Relaxed structures: Sc2SbSe

Films of Sc2SbSe with (100) faces were cut to different thicknesses. Each has the bulk's composition, and bare surfaces. Indices refer to the conventional cell of the ordered crystal (Pnma). The in-plane lattice was held at the bulk's, and all atoms relaxed.

Sc2SbSe (Pnma), relaxed in r2SCAN+rVV10:
{"group": "Pnma", "cell": {"a": 6.818, "b": 4.006, "c": 13.547}, "sites": [["Sb", "4c", 0.0932, 0.25, 0.1445], ["Sc", "4c", 0.1591, 0.25, 0.7567], ["Sc", "4c", 0.2399, 0.75, 0.9987], ["Se", "4c", 0.0825, 0.75, 0.399]]}

The (100) surface of Sc2SbSe (Pnma), 6.8 Å film, relaxed in r2SCAN:
16
Lattice="4.0256 0 0 0 13.5909 0 0 0 18.6896" pbc="T T F"
Se 3.019 1.182 6.439
Sb 1.006 4.963 6.574
Sc 1.006 10.152 7.207
Sc 3.019 6.738 7.618
Sc 1.006 0.141 7.726
Sc 3.019 3.379 7.914
Sb 3.019 11.613 8.686
Se 1.006 8.213 8.782
Se 3.019 5.378 9.908
Sb 1.006 1.978 10.004
Sc 1.006 10.212 10.775
Sc 3.019 13.449 10.963
Sc 1.006 6.853 11.071
Sc 3.019 3.438 11.483
Sb 3.019 8.628 12.115
Se 1.006 12.409 12.25

The (100) surface of Sc2SbSe (Pnma), 6.8 Å film, relaxed in PBEsol:
16
Lattice="3.9598 0 0 0 13.4413 0 0 0 18.6896" pbc="T T F"
Se 2.97 1.146 6.444
Sb 0.99 4.883 6.639
Sc 0.99 10.031 7.196
Sc 2.97 6.662 7.65
Sc 0.99 0.119 7.749
Sc 2.97 3.29 7.962
Sb 2.97 11.463 8.704
Se 0.99 8.141 8.799
Se 2.97 5.3 9.891
Sb 0.99 1.978 9.986
Sc 0.99 10.152 10.727
Sc 2.97 13.323 10.941
Sc 0.99 6.779 11.04
Sc 2.97 3.41 11.493
Sb 2.97 8.558 12.051
Se 0.99 12.295 12.246

The (100) surface of Sc2SbSe (Pnma), 10.2 Å film, relaxed in r2SCAN:
24
Lattice="4.0256 0 0 0 13.5909 0 0 0 22.074" pbc="T T F"
Se 3.019 1.183 6.413
Sb 1.006 4.938 6.561
Sc 1.006 10.08 7.141
Sc 3.019 6.706 7.618
Sc 1.006 0.164 7.72
Sc 3.019 3.36 7.93
Sb 3.019 11.628 8.61
Se 1.006 8.167 8.775
Sb 1.006 2.012 9.928
Se 3.019 5.398 9.921
Sc 1.006 10.247 10.457
Sc 3.019 13.583 10.991
Sc 1.006 6.787 11.083
Sc 3.019 3.452 11.617
Sb 3.019 8.807 12.146
Se 1.006 12.193 12.153
Se 3.019 1.372 13.299
Sb 1.006 4.833 13.464
Sc 1.006 10.155 14.144
Sc 3.019 6.959 14.354
Sc 1.006 13.502 14.456
Sc 3.019 3.285 14.933
Sb 3.019 11.733 15.513
Se 1.006 7.978 15.661

The (100) surface of Sc2SbSe (Pnma), 10.2 Å film, relaxed in PBEsol:
24
Lattice="3.9598 0 0 0 13.4413 0 0 0 22.074" pbc="T T F"
Se 2.97 1.173 6.448
Sb 0.99 4.866 6.62
Sc 0.99 9.948 7.155
Sc 2.97 6.64 7.66
Sc 0.99 0.16 7.774
Sc 2.97 3.294 8.003
Sb 2.97 11.494 8.617
Se 0.99 8.086 8.815
Se 2.97 5.333 9.913
Sb 0.99 2.009 9.958
Sc 0.99 10.176 10.441
Sc 2.97 13.433 10.974
Sc 0.99 6.712 11.1
Sc 2.97 3.456 11.633
Sb 2.97 8.73 12.116
Se 0.99 12.054 12.161
Se 2.97 1.365 13.259
Sb 0.99 4.773 13.457
Sc 0.99 10.015 14.071
Sc 2.97 6.881 14.3
Sc 0.99 13.361 14.414
Sc 2.97 3.227 14.919
Sb 2.97 11.586 15.454
Se 0.99 7.894 15.626

The (100) surface of Sc2SbSe (Pnma), 13.5 Å film, relaxed in r2SCAN:
32
Lattice="4.0256 0 0 0 13.5909 0 0 0 25.4585" pbc="T T F"
Se 3.019 1.186 6.396
Sb 1.006 4.929 6.536
Sc 1.006 10.095 7.13
Sc 3.019 6.699 7.594
Sc 1.006 0.172 7.708
Sc 3.019 3.358 7.913
Sb 3.019 11.643 8.603
Se 1.006 8.163 8.746
Sb 1.006 2.015 9.917
Se 3.019 5.395 9.897
Sc 1.006 10.273 10.407
Sc 3.019 0.008 10.99
Sc 1.006 6.774 11.081
Sc 3.019 3.465 11.624
Sb 3.019 8.765 12.094
Se 1.006 12.216 12.148
Se 3.019 1.375 13.31
Sb 1.006 4.826 13.364
Sc 1.006 10.126 13.834
Sc 3.019 6.817 14.377
Sc 1.006 13.583 14.468
Sc 3.019 3.318 15.051
Sb 3.019 11.576 15.541
Se 1.006 8.196 15.561
Se 3.019 5.427 16.713
Sb 1.006 1.948 16.855
Sc 1.006 10.233 17.546
Sc 3.019 13.419 17.75
Sc 1.006 6.892 17.864
Sc 3.019 3.496 18.329
Sb 3.019 8.662 18.922
Se 1.006 12.405 19.063

The (100) surface of Sc2SbSe (Pnma), 13.5 Å film, relaxed in PBEsol:
32
Lattice="3.9598 0 0 0 13.4413 0 0 0 25.4585" pbc="T T F"
Se 2.97 1.171 6.444
Sb 0.99 4.853 6.613
Sc 0.99 9.962 7.17
Sc 2.97 6.628 7.655
Sc 0.99 0.161 7.772
Sc 2.97 3.288 8.001
Sb 2.97 11.506 8.632
Se 0.99 8.077 8.808
Se 2.97 5.326 9.909
Sb 0.99 2.006 9.957
Sc 0.99 10.191 10.421
Sc 2.97 0.004 10.999
Sc 0.99 6.691 11.12
Sc 2.97 3.456 11.649
Sb 2.97 8.677 12.075
Se 0.99 12.077 12.174
Se 2.97 1.364 13.284
Sb 0.99 4.765 13.384
Sc 0.99 9.985 13.81
Sc 2.97 6.75 14.338
Sc 0.99 13.438 14.46
Sc 2.97 3.25 15.037
Se 0.99 8.115 15.549
Sb 2.97 11.435 15.501
Se 2.97 5.364 16.651
Sb 0.99 1.935 16.826
Sc 0.99 10.154 17.457
Sc 2.97 13.28 17.687
Sc 0.99 6.813 17.803
Sc 2.97 3.479 18.289
Sb 2.97 8.588 18.846
Se 0.99 12.27 19.014

The (100) surface of Sc2SbSe (Pnma), 16.9 Å film, relaxed in r2SCAN:
40
Lattice="4.0256 0 0 0 13.5909 0 0 0 28.843" pbc="T T F"
Se 3.019 1.182 6.374
Sb 1.006 4.929 6.515
Sc 1.006 10.102 7.129
Sc 3.019 6.698 7.575
Sc 1.006 0.172 7.691
Sc 3.019 3.356 7.887
Sb 3.019 11.648 8.595
Se 1.006 8.16 8.731
Sb 1.006 2.021 9.898
Se 3.019 5.389 9.873
Sc 1.006 10.26 10.402
Sc 3.019 0.014 10.972
Sc 1.006 6.759 11.065
Sc 3.019 3.469 11.605
Sb 3.019 8.746 12.076
Se 1.006 12.224 12.129
Se 3.019 1.382 13.289
Sb 1.006 4.825 13.353
Sc 1.006 10.104 13.78
Sc 3.019 6.8 14.367
Sc 1.006 0.005 14.476
Sc 3.019 3.309 15.063
Sb 3.019 11.62 15.49
Se 1.006 8.177 15.553
Se 3.019 5.429 16.714
Sb 1.006 1.95 16.767
Sc 1.006 10.264 17.238
Sc 3.019 13.554 17.778
Sc 1.006 6.809 17.871
Sc 3.019 3.464 18.441
Sb 3.019 8.816 18.945
Se 1.006 12.184 18.97
Se 3.019 1.365 20.112
Sb 1.006 4.853 20.248
Sc 1.006 10.151 20.956
Sc 3.019 6.968 21.152
Sc 1.006 13.494 21.268
Sc 3.019 3.307 21.714
Sb 3.019 11.724 22.328
Se 1.006 7.977 22.469

The (100) surface of Sc2SbSe (Pnma), 16.9 Å film, relaxed in PBEsol:
40
Lattice="3.9598 0 0 0 13.4413 0 0 0 28.843" pbc="T T F"
Se 2.97 1.166 6.439
Sb 0.99 4.856 6.609
Sc 0.99 9.973 7.184
Sc 2.97 6.632 7.651
Sc 0.99 0.163 7.773
Sc 2.97 3.287 7.99
Sb 2.97 11.511 8.645
Se 0.99 8.078 8.81
Se 2.97 5.323 9.9
Sb 0.99 2.014 9.954
Sc 0.99 10.182 10.435
Sc 2.97 0.011 10.998
Sc 0.99 6.68 11.116
Sc 2.97 3.462 11.644
Sb 2.97 8.66 12.078
Se 0.99 12.089 12.176
Se 2.97 1.373 13.282
Sb 0.99 4.768 13.383
Sc 0.99 9.973 13.786
Sc 2.97 6.736 14.355
Sc 0.99 0.015 14.488
Sc 2.97 3.253 15.057
Sb 2.97 11.489 15.46
Se 0.99 8.094 15.561
Se 2.97 5.368 16.667
Sb 0.99 1.939 16.765
Sc 0.99 10.183 17.199
Sc 2.97 13.401 17.727
Sc 0.99 6.731 17.844
Sc 2.97 3.461 18.408
Sb 2.97 8.734 18.889
Se 0.99 12.044 18.943
Se 2.97 1.357 20.033
Sb 0.99 4.79 20.198
Sc 0.99 10.008 20.853
Sc 2.97 6.884 21.07
Sc 0.99 13.353 21.192
Sc 2.97 3.252 21.659
Sb 2.97 11.577 22.234
Se 0.99 7.887 22.404

The (100) surface of Sc2SbSe (Pnma), 16.9 Å film, relaxed in r2SCAN+rVV10:
40
Lattice="4.0059 0 0 0 13.547 0 0 0 28.843" pbc="T T F"
Se 3.004 1.179 6.389
Sb 1.001 4.909 6.536
Sc 1.001 10.06 7.131
Sc 3.004 6.684 7.586
Sc 1.001 0.166 7.709
Sc 3.004 3.34 7.913
Sb 3.004 11.607 8.612
Se 1.001 8.136 8.752
Sb 1.001 2.015 9.911
Se 3.004 5.373 9.881
Sc 1.001 10.234 10.41
Sc 3.004 0.011 10.977
Sc 1.001 6.737 11.079
Sc 3.004 3.462 11.613
Sb 3.004 8.721 12.081
Se 1.001 12.184 12.14
Se 3.004 1.378 13.288
Sb 1.001 4.809 13.358
Sc 1.001 10.069 13.782
Sc 3.004 6.781 14.363
Sc 1.001 0.008 14.48
Sc 3.004 3.296 15.06
Sb 3.004 11.582 15.485
Se 1.001 8.152 15.555
Se 3.004 5.411 16.703
Sb 1.001 1.947 16.762
Sc 1.001 10.236 17.23
Sc 3.004 13.51 17.764
Sc 1.001 6.785 17.866
Sc 3.004 3.461 18.433
Sb 3.004 8.789 18.932
Se 1.001 12.146 18.962
Se 3.004 1.363 20.091
Sb 1.001 4.833 20.231
Sc 1.001 10.114 20.93
Sc 3.004 6.939 21.134
Sc 1.001 13.458 21.257
Sc 3.004 3.287 21.712
Sb 3.004 11.682 22.307
Se 1.001 7.952 22.454
